Relaxed surfaces of Si2Cu7 (C2/c)

Miller indices refer to the conventional cell with roughly a = 7.6 Å, b = 4.4 Å, c = 12.4 Å, beta = 90.5°. A slab's termination, or an adsorbate's site, needn't be the most stable one. Unless it was free, the lattice is the bulk crystal's, which may come from another functional.

A (001) slab (14 Cu and 4 Si atoms), relaxed in r2SCAN:
18
Lattice="4.4101 0 0 2.2051 3.8288 0 0 0 24.4983" pbc="T T F"
Cu 3.699 2.386 7.046
Cu 5.896 3.662 7.049
Si 1.486 1.122 7.112
Cu 2.948 1.115 9.142
Cu 2.981 3.668 9.133
Cu 5.171 2.365 9.161
Si 3.689 2.378 11.115
Cu 5.909 3.677 11.227
Cu 1.537 1.088 11.262
Cu 5.078 2.285 13.236
Cu 2.912 3.525 13.271
Si 2.926 0.995 13.383
Cu 1.444 1.008 15.338
Cu 3.667 2.258 15.357
Cu 5.839 3.534 15.365
Si 5.13 2.251 17.387
Cu 2.924 3.54 17.449
Cu 2.917 0.987 17.453

A (001) slab with H added as an adsorbate (42 Cu, 1 H and 12 Si atoms), relaxed in r2SCAN with the first 27 atoms held:
55
Lattice="6.6152 3.8288 0 -6.6152 3.8288 0 0 0 24.4983" pbc="T T F"
Cu -0.712 2.386 5.796
Cu 3.699 2.386 5.796
Cu -2.924 3.662 5.799
Cu 1.486 3.662 5.799
Cu 5.896 3.662 5.799
Cu 1.493 6.215 5.796
Si 1.486 1.122 5.862
Si -0.72 4.951 5.862
Si 3.691 4.951 5.862
Cu -1.462 1.115 7.892
Cu -3.649 2.365 7.911
Cu 0.761 2.365 7.911
Cu -5.839 3.668 7.883
Cu -1.429 3.668 7.883
Cu 2.981 3.668 7.883
Cu -3.667 4.944 7.892
Cu 0.743 4.944 7.892
Cu -1.444 6.194 7.911
Si -0.721 2.378 9.865
Si 3.689 2.378 9.865
Si 1.484 6.207 9.865
Cu 1.537 1.088 10.012
Cu -2.912 3.677 9.977
Cu 1.499 3.677 9.977
Cu 5.909 3.677 9.977
Cu -0.668 4.917 10.012
Cu 3.742 4.917 10.012
Cu -3.754 2.288 11.978
Cu 0.657 2.29 11.995
Cu -5.93 3.533 12.037
Cu -1.511 3.51 12.019
Cu 2.9 3.527 12.041
Cu -1.547 6.113 11.983
Si 0.724 4.826 12.133
Si -1.494 0.99 12.166
Si -3.696 4.838 12.153
Cu 1.43 1.01 14.092
Cu -0.759 2.256 14.135
Cu 3.666 2.272 14.136
Cu -2.995 3.536 14.105
Cu -0.764 4.813 14.055
Cu 3.632 4.841 14.115
Cu 1.449 6.086 14.091
Cu 1.421 3.534 14.156
Cu 5.817 3.528 14.157
Si -3.736 2.295 16.126
Si -1.485 6.033 16.138
Si 0.693 2.254 16.16
Cu -5.901 3.546 16.198
Cu -1.507 3.548 16.221
Cu -3.725 4.817 16.199
Cu 0.681 4.828 16.22
Cu -1.521 1.024 16.265
Cu 2.88 3.566 16.265
H 4.408 3.483 17.12

A (001) slab with H added as an adsorbate (42 Cu, 1 H and 12 Si atoms), relaxed in r2SCAN with the first 27 atoms held:
55
Lattice="6.6152 3.8288 0 -6.6152 3.8288 0 0 0 24.4983" pbc="T T F"
Cu -0.712 2.386 5.796
Cu 3.699 2.386 5.796
Cu -2.924 3.662 5.799
Cu 1.486 3.662 5.799
Cu 5.896 3.662 5.799
Cu 1.493 6.215 5.796
Si 1.486 1.122 5.862
Si -0.72 4.951 5.862
Si 3.691 4.951 5.862
Cu -1.462 1.115 7.892
Cu -3.649 2.365 7.911
Cu 0.761 2.365 7.911
Cu -5.839 3.668 7.883
Cu -1.429 3.668 7.883
Cu 2.981 3.668 7.883
Cu -3.667 4.944 7.892
Cu 0.743 4.944 7.892
Cu -1.444 6.194 7.911
Si -0.721 2.378 9.865
Si 3.689 2.378 9.865
Si 1.484 6.207 9.865
Cu 1.537 1.088 10.012
Cu -2.912 3.677 9.977
Cu 1.499 3.677 9.977
Cu 5.909 3.677 9.977
Cu -0.668 4.917 10.012
Cu 3.742 4.917 10.012
Cu -3.745 2.282 11.992
Cu 0.66 2.289 11.985
Cu -5.91 3.518 12.024
Cu -1.505 3.524 12.033
Cu 2.902 3.524 12.033
Cu -1.544 6.118 11.978
Si -3.688 4.819 12.145
Si -1.482 1 12.152
Si 0.72 4.823 12.158
Cu 1.443 1.012 14.065
Cu -0.742 2.267 14.129
Cu 3.662 2.254 14.11
Cu -2.978 3.527 14.139
Cu 1.428 3.54 14.145
Cu 5.85 3.538 14.116
Cu -0.772 4.849 14.097
Cu 3.654 4.83 14.097
Cu 1.462 6.083 14.123
Si -3.686 2.244 16.145
Si 0.735 2.234 16.137
Si -1.536 6.177 16.133
Cu -1.491 0.995 16.238
Cu -1.481 3.512 16.239
Cu 2.916 3.545 16.247
Cu -5.884 3.561 16.178
Cu -3.71 4.825 16.188
Cu 0.733 4.811 16.241
H -0.809 4.92 17.088
